Relaxed structures from a DFT study of the etch step CF3I(g) → CF3 (on 1 Hf and 1 O) + I (on 1 Hf) (CF3I breaking its C-I bond) on bare amorphous HfO2

They can include metastable forms and reference structures, such as a clean host or a free molecule. Learned potentials proposed many of the starting structures, and made any amorphous part.

A slab (CF3H6Hf28IO59), relaxed in r2SCAN+rVV10 with the first 49 atoms held:
98
Lattice="11.0452 0 0 -0.3012 10.8186 0 0 0 27.5" pbc="T T F"
H 3.936 6.808 6
O 4.147 7.473 6.655
H 0.503 1.544 7.021
H 2.618 3.776 7.005
O 1.034 0.885 7.479
O 1.971 3.436 7.627
H 6.892 8.544 7.691
O 1.544 9.102 7.869
O 9.528 8.735 8.066
Hf 3.057 7.979 8.209
H 4.377 10.627 8.22
O 2.018 6.307 8.3
O 4.565 9.685 8.312
O 6.901 8.257 8.61
Hf -0.088 9.996 8.559
O 10.165 4.413 8.75
Hf 2.333 1.742 8.914
O 4.261 1.958 8.916
Hf 1.026 4.792 8.981
H 6.879 6.044 8.958
O 9.872 0.572 9.287
O 6.962 5.309 9.578
O 7.571 2.533 9.751
Hf 8.725 8.243 9.782
O 1.72 0.124 9.932
Hf 5.617 9.168 10.042
O 1.548 3.061 10.13
Hf 8.717 4.309 10.109
O 3.958 7.954 10.117
Hf 5.618 2.347 10.356
O 9.403 6.454 10.389
O 10.53 9.066 10.431
O 5.564 0.263 10.567
Hf 8.797 1.012 10.78
O 7.66 9.826 10.836
O 0.983 5.385 10.872
O 5.046 4.194 10.951
O 6.887 7.56 10.973
O 9.74 2.813 11.215
Hf 6.206 5.764 11.69
O 1.466 8.172 11.661
Hf 0.733 10.249 11.7
Hf -0.152 6.857 11.828
Hf 0.517 3.438 11.92
O 7.726 4.499 11.956
O 4.279 2.079 12.061
O 6.846 1.814 12.203
Hf 3.387 7.977 12.179
O 5.192 9.052 12.168
O 9.953 0.189 12.289
O 4.15 6.13 12.334
O 0.999 1.5 12.384
O 2.823 10.182 12.52
Hf 5.12 0.289 12.633
O 10.301 5.051 12.601
Hf 3.982 3.962 12.728
O 9.418 8.083 12.84
Hf 7.377 8.722 12.752
O 2.007 4.166 13.177
O 6.749 6.895 13.413
O 5.731 4.426 13.643
O 6.658 10.445 13.582
Hf 7.414 3.095 13.651
O 0.471 9.925 13.759
O 0.498 6.819 13.923
Hf 10.754 1.042 14.033
O -0.065 3.129 14.196
O 3.047 8.118 14.263
O 8.755 1.662 14.403
O 4.42 0.321 14.504
O 3.773 2.949 14.54
Hf 10.339 5.129 14.587
O 8.362 4.692 14.692
Hf 10.231 8.568 14.796
O 7.914 8.669 14.935
Hf 2.313 10.161 14.859
O 1.558 1.268 15.134
Hf 1.911 3.331 15.052
O 6.278 2.449 15.203
Hf 7.536 6.512 15.199
Hf 7.644 10.781 15.271
Hf 1.996 6.819 15.368
O 9.672 10.449 15.441
O 3.355 5.264 15.521
O 9.543 6.774 15.623
Hf 5.049 4.141 15.793
O 0.869 4.979 15.845
O 0.962 8.524 15.878
Hf 4.923 1.026 16.325
O 6.241 5.687 16.339
O 6.638 0.112 16.702
O 3.153 10.479 16.664
O 4.456 2.798 17.124
I 3.401 7.993 17.958
F 2.475 5.296 18.634
F 4.631 5.414 18.721
C 3.505 6.065 18.994
F 3.443 6.265 20.308

A slab (CF3H6Hf28IO59), relaxed in r2SCAN+rVV10 with the first 49 atoms held:
98
Lattice="11.0452 0 0 -0.3012 10.8186 0 0 0 27.5" pbc="T T F"
H 3.936 6.808 6
O 4.147 7.473 6.655
H 0.503 1.544 7.021
H 2.618 3.776 7.005
O 1.034 0.885 7.479
O 1.971 3.436 7.627
H 6.892 8.544 7.691
O 1.544 9.102 7.869
O 9.528 8.735 8.066
Hf 3.057 7.979 8.209
H 4.377 10.627 8.22
O 2.018 6.307 8.3
O 4.565 9.685 8.312
O 6.901 8.257 8.61
Hf -0.088 9.996 8.559
O 10.165 4.413 8.75
Hf 2.333 1.742 8.914
O 4.261 1.958 8.916
Hf 1.026 4.792 8.981
H 6.879 6.044 8.958
O 9.872 0.572 9.287
O 6.962 5.309 9.578
O 7.571 2.533 9.751
Hf 8.725 8.243 9.782
O 1.72 0.124 9.932
Hf 5.617 9.168 10.042
O 1.548 3.061 10.13
Hf 8.717 4.309 10.109
O 3.958 7.954 10.117
Hf 5.618 2.347 10.356
O 9.403 6.454 10.389
O 10.53 9.066 10.431
O 5.564 0.263 10.567
Hf 8.797 1.012 10.78
O 7.66 9.826 10.836
O 0.983 5.385 10.872
O 5.046 4.194 10.951
O 6.887 7.56 10.973
O 9.74 2.813 11.215
Hf 6.206 5.764 11.69
O 1.466 8.172 11.661
Hf 0.733 10.249 11.7
Hf -0.152 6.857 11.828
Hf 0.517 3.438 11.92
O 7.726 4.499 11.956
O 4.279 2.079 12.061
O 6.846 1.814 12.203
Hf 3.387 7.977 12.179
O 5.192 9.052 12.168
O 9.951 0.188 12.29
O 4.152 6.131 12.333
O 0.996 1.499 12.382
O 2.82 10.186 12.518
Hf 5.125 0.29 12.631
O 10.303 5.054 12.605
Hf 3.984 3.962 12.731
O 9.421 8.081 12.846
Hf 7.381 8.72 12.753
O 2.008 4.16 13.173
O 6.753 6.893 13.415
O 5.733 4.428 13.643
O 6.663 10.443 13.581
Hf 7.416 3.096 13.652
O 0.47 9.921 13.76
O 0.504 6.819 13.927
Hf 10.752 1.042 14.033
O -0.067 3.131 14.197
O 3.046 8.124 14.259
O 8.753 1.661 14.406
O 4.428 0.313 14.499
O 3.775 2.938 14.539
Hf 10.341 5.129 14.593
O 8.362 4.694 14.698
Hf 10.235 8.566 14.803
Hf 2.313 10.168 14.849
O 7.915 8.665 14.94
Hf 1.913 3.331 15.046
O 1.555 1.27 15.125
O 6.278 2.457 15.202
Hf 7.534 6.512 15.205
Hf 7.644 10.777 15.273
Hf 2.001 6.822 15.366
O 9.674 10.447 15.443
O 3.356 5.264 15.474
O 9.543 6.772 15.628
Hf 5.045 4.147 15.791
O 0.875 4.979 15.85
O 0.971 8.517 15.892
Hf 4.922 1.036 16.314
O 6.231 5.696 16.349
O 6.633 0.116 16.697
O 3.133 10.512 16.654
O 4.453 2.802 17.116
I 3.59 8.1 17.899
F 3.913 5.201 18.418
C 4.173 6.341 19.064
F 5.472 6.383 19.341
F 3.499 6.323 20.214

A slab (CF3H6Hf28IO59), relaxed in r2SCAN+rVV10 with the first 49 atoms held:
98
Lattice="11.0452 0 0 -0.3012 10.8186 0 0 0 27.5" pbc="T T F"
H 3.936 6.808 6
O 4.147 7.473 6.655
H 0.503 1.544 7.021
H 2.618 3.776 7.005
O 1.034 0.885 7.479
O 1.971 3.436 7.627
H 6.892 8.544 7.691
O 1.544 9.102 7.869
O 9.528 8.735 8.066
Hf 3.057 7.979 8.209
H 4.377 10.627 8.22
O 2.018 6.307 8.3
O 4.565 9.685 8.312
O 6.901 8.257 8.61
Hf -0.088 9.996 8.559
O 10.165 4.413 8.75
Hf 2.333 1.742 8.914
O 4.261 1.958 8.916
Hf 1.026 4.792 8.981
H 6.879 6.044 8.958
O 9.872 0.572 9.287
O 6.962 5.309 9.578
O 7.571 2.533 9.751
Hf 8.725 8.243 9.782
O 1.72 0.124 9.932
Hf 5.617 9.168 10.042
O 1.548 3.061 10.13
Hf 8.717 4.309 10.109
O 3.958 7.954 10.117
Hf 5.618 2.347 10.356
O 9.403 6.454 10.389
O 10.53 9.066 10.431
O 5.564 0.263 10.567
Hf 8.797 1.012 10.78
O 7.66 9.826 10.836
O 0.983 5.385 10.872
O 5.046 4.194 10.951
O 6.887 7.56 10.973
O 9.74 2.813 11.215
Hf 6.206 5.764 11.69
O 1.466 8.172 11.661
Hf 0.733 10.249 11.7
Hf -0.152 6.857 11.828
Hf 0.517 3.438 11.92
O 7.726 4.499 11.956
O 4.279 2.079 12.061
O 6.846 1.814 12.203
Hf 3.387 7.977 12.179
O 5.192 9.052 12.168
O 9.951 0.185 12.289
O 4.153 6.13 12.331
O 0.993 1.499 12.381
O 2.827 10.187 12.489
Hf 5.101 0.28 12.63
O 10.3 5.054 12.609
Hf 3.988 3.959 12.732
Hf 7.381 8.726 12.75
O 9.422 8.086 12.853
O 2.014 4.148 13.165
O 6.759 6.895 13.415
Hf 7.428 3.095 13.639
O 5.741 4.43 13.63
O 6.664 10.444 13.577
O 0.479 9.924 13.772
O 0.493 6.82 13.921
Hf 10.75 1.039 14.032
O -0.072 3.133 14.191
O 3.058 8.13 14.264
O 8.753 1.661 14.407
O 4.445 0.273 14.512
O 3.784 2.909 14.548
Hf 10.332 5.128 14.595
O 8.349 4.705 14.714
Hf 10.242 8.572 14.806
O 7.909 8.666 14.947
Hf 2.319 10.176 14.914
Hf 1.914 3.324 15.036
O 1.54 1.277 15.122
O 6.29 2.48 15.196
Hf 7.531 6.536 15.208
Hf 2.002 6.807 15.331
Hf 7.632 10.782 15.272
O 3.369 5.255 15.393
O 9.667 10.446 15.447
O 9.546 6.779 15.633
Hf 5.068 4.162 15.758
O 0.881 4.972 15.84
O 0.991 8.504 15.907
Hf 4.905 1.079 16.313
O 6.179 5.77 16.349
O 6.616 0.136 16.688
O 3.089 10.644 16.678
O 4.481 2.874 17.126
I 3.537 7.306 17.982
F 0.757 7.422 18.837
F 1.639 9.392 18.84
C 1.845 8.129 19.119
F 2.122 7.998 20.412
